Relaxed structures: Pm-3m Sr3BiN(110) on F-43m ZnTe(110)

2 cells of Sr3BiN(110) on 3 of ZnTe(110), with [1-10] along [1-1-2]; the film is strained by +1.2% and +1.2% in the plane and −0.4% along its normal. The learned potential PET-MAD placed the film on the substrate, for up to three pairs of terminations. DFT then relaxed up to 6 Å on each side of the interface, with the rest of the substrate held and the rest of the film rigid, and the same atoms of each slab alone.

The interface (12 Bi, 12 N, 36 Sr, 27 Te and 27 Zn atoms), relaxed in r2SCAN+rVV10:
114
Lattice="4.303 6.0853 0 -8.606 6.0853 0 0 0 53.76" pbc="T T F"
Te -2.155 4.4 6.573
Te 2.148 4.4 6.573
Te -2.155 10.485 6.573
Zn -4.308 5.62 7.301
Zn -0.005 5.62 7.301
Zn -4.308 11.705 7.301
Zn -2.153 3.059 8.834
Zn 2.15 3.059 8.834
Zn -2.153 9.144 8.834
Te -0.003 1.528 8.938
Te -4.306 7.613 8.938
Te -0.003 7.614 8.938
Te -2.151 4.547 11.042
Te 2.152 4.547 11.042
Te -2.151 10.633 11.042
Zn -4.302 6.075 11.085
Zn 0.001 6.075 11.085
Zn -4.302 12.16 11.085
Te 0 1.521 13.208
Zn -2.151 3.043 13.208
Zn 2.151 3.043 13.208
Te -4.303 7.607 13.208
Te 0 7.607 13.208
Zn -2.151 9.128 13.208
Zn 0 0 15.36
Te -6.454 4.564 15.36
Te -2.151 4.564 15.36
Te 2.151 4.564 15.36
Zn -4.303 6.085 15.36
Zn 0 6.085 15.36
Te 0 1.521 17.511
Zn -2.151 3.043 17.511
Zn 2.151 3.043 17.511
Te -4.303 7.607 17.511
Te 0 7.607 17.511
Zn -2.151 9.128 17.511
Te -2.209 4.566 19.643
Te 2.183 4.57 19.647
Zn -0.018 6.022 19.581
Zn -8.569 6.078 19.62
Te -6.446 4.563 19.671
Zn -4.339 6.191 19.788
Te 0.094 1.616 21.699
Zn -2.19 2.957 21.726
Te -0.117 7.643 21.656
Zn -6.277 9.14 21.808
Zn -2.296 9.156 21.844
Te -4.299 7.483 22.105
Zn -0.319 5.442 22.916
Zn -4.173 11.908 23.432
Te 2.072 4.815 23.85
Te -2.161 4.082 24.057
Te -2.176 10.452 24.141
Zn -4.177 5.635 24.925
Sr -0.463 6.133 26.095
Sr -4.885 9.218 26.051
Sr 2.901 6.485 27.409
Bi -3.683 6.38 27.466
Sr -1.525 9.451 27.505
N 0.458 7.683 27.617
N -3.881 10.723 27.623
Bi 0.659 3.342 27.733
Sr -2.551 3.342 29.123
Sr -6.927 6.412 29.162
Sr -0.32 6.345 29.548
Sr -4.854 9.51 29.533
Sr 0.505 3.172 31.216
N -1.641 4.766 31.17
Sr -3.78 6.247 31.215
Bi 2.735 6.328 31.231
N -5.9 7.762 31.191
Bi -1.595 9.338 31.15
Sr -2.695 3.217 33.009
Sr -6.998 6.26 33.009
Sr -0.544 6.26 33.009
Sr -4.847 9.302 33.009
Bi 0.532 3.217 34.843
Bi -3.771 6.26 34.843
Sr 2.683 6.26 34.843
N 0.532 7.781 34.843
Sr -1.62 9.302 34.843
N -3.771 10.824 34.843
Sr -2.695 3.217 36.677
Sr -6.998 6.26 36.677
Sr -0.544 6.26 36.677
Sr -4.847 9.302 36.677
Sr 0.532 3.217 38.511
N -1.62 4.738 38.511
Sr -3.771 6.26 38.511
Bi 2.683 6.26 38.511
N -5.923 7.781 38.511
Bi -1.62 9.302 38.511
Sr -2.695 3.217 40.344
Sr -6.998 6.26 40.344
Sr -0.544 6.26 40.344
Sr -4.847 9.302 40.344
Bi 0.532 3.217 42.178
Bi -3.771 6.26 42.178
Sr 2.683 6.26 42.178
N 0.532 7.781 42.178
Sr -1.62 9.302 42.178
N -3.771 10.824 42.178
Sr -2.623 3.32 43.83
Sr -6.926 6.363 43.83
Sr -0.456 6.382 44.225
Sr -4.759 9.424 44.225
Bi 2.757 6.365 45.734
Bi -1.546 9.408 45.734
Sr 0.642 3.372 45.85
N -1.741 4.571 45.82
Sr -3.66 6.415 45.85
N -6.044 7.613 45.82
Sr -2.808 3.059 47.242
Sr -7.111 6.101 47.242

The strained slab of Pm-3m Sr3BiN(110) alone (12 Bi, 12 N and 36 Sr atoms), relaxed in r2SCAN+rVV10:
60
Lattice="4.303 6.0853 0 -8.606 6.0853 0 0 0 34.56" pbc="T T F"
Sr -0.685 6.063 6.723
Sr -4.988 9.106 6.723
Sr 2.783 6.403 8.138
N 0.401 7.599 8.147
Sr -1.52 9.446 8.138
N -3.901 10.641 8.147
Bi 0.624 3.349 8.218
Bi -3.679 6.392 8.218
Sr -2.6 3.353 9.734
Sr -6.903 6.396 9.734
Sr -0.463 6.376 10.138
Sr -4.766 9.419 10.138
Sr 0.507 3.184 11.788
N -1.63 4.724 11.768
Sr -3.795 6.227 11.788
Bi 2.719 6.312 11.777
N -5.933 7.767 11.768
Bi -1.583 9.355 11.777
Sr -2.705 3.204 13.6
Sr -7.008 6.246 13.6
Sr -0.553 6.246 13.6
Sr -4.856 9.289 13.6
Bi 0.522 3.204 15.433
Bi -3.78 6.246 15.433
Sr 2.674 6.246 15.433
N 0.522 7.768 15.433
Sr -1.629 9.289 15.433
N -3.78 10.81 15.433
Sr -2.705 3.204 17.267
Sr -7.008 6.246 17.267
Sr -0.553 6.246 17.267
Sr -4.856 9.289 17.267
Sr 0.522 3.204 19.101
N -1.629 4.725 19.101
Sr -3.78 6.246 19.101
Bi 2.674 6.246 19.101
N -5.932 7.768 19.101
Bi -1.629 9.289 19.101
Sr -2.705 3.204 20.935
Sr -7.008 6.246 20.935
Sr -0.553 6.246 20.935
Sr -4.856 9.289 20.935
Bi 0.522 3.204 22.769
Bi -3.78 6.246 22.769
Sr 2.674 6.246 22.769
N 0.522 7.768 22.769
Sr -1.629 9.289 22.769
N -3.78 10.81 22.769
Sr -2.633 3.307 24.42
Sr -6.936 6.35 24.42
Sr -0.465 6.368 24.815
Sr -4.768 9.411 24.815
Bi 2.748 6.352 26.324
Bi -1.555 9.395 26.324
Sr 0.633 3.359 26.44
N -1.751 4.558 26.41
Sr -3.67 6.401 26.44
N -6.054 7.6 26.41
Sr -2.818 3.046 27.833
Sr -7.121 6.088 27.833
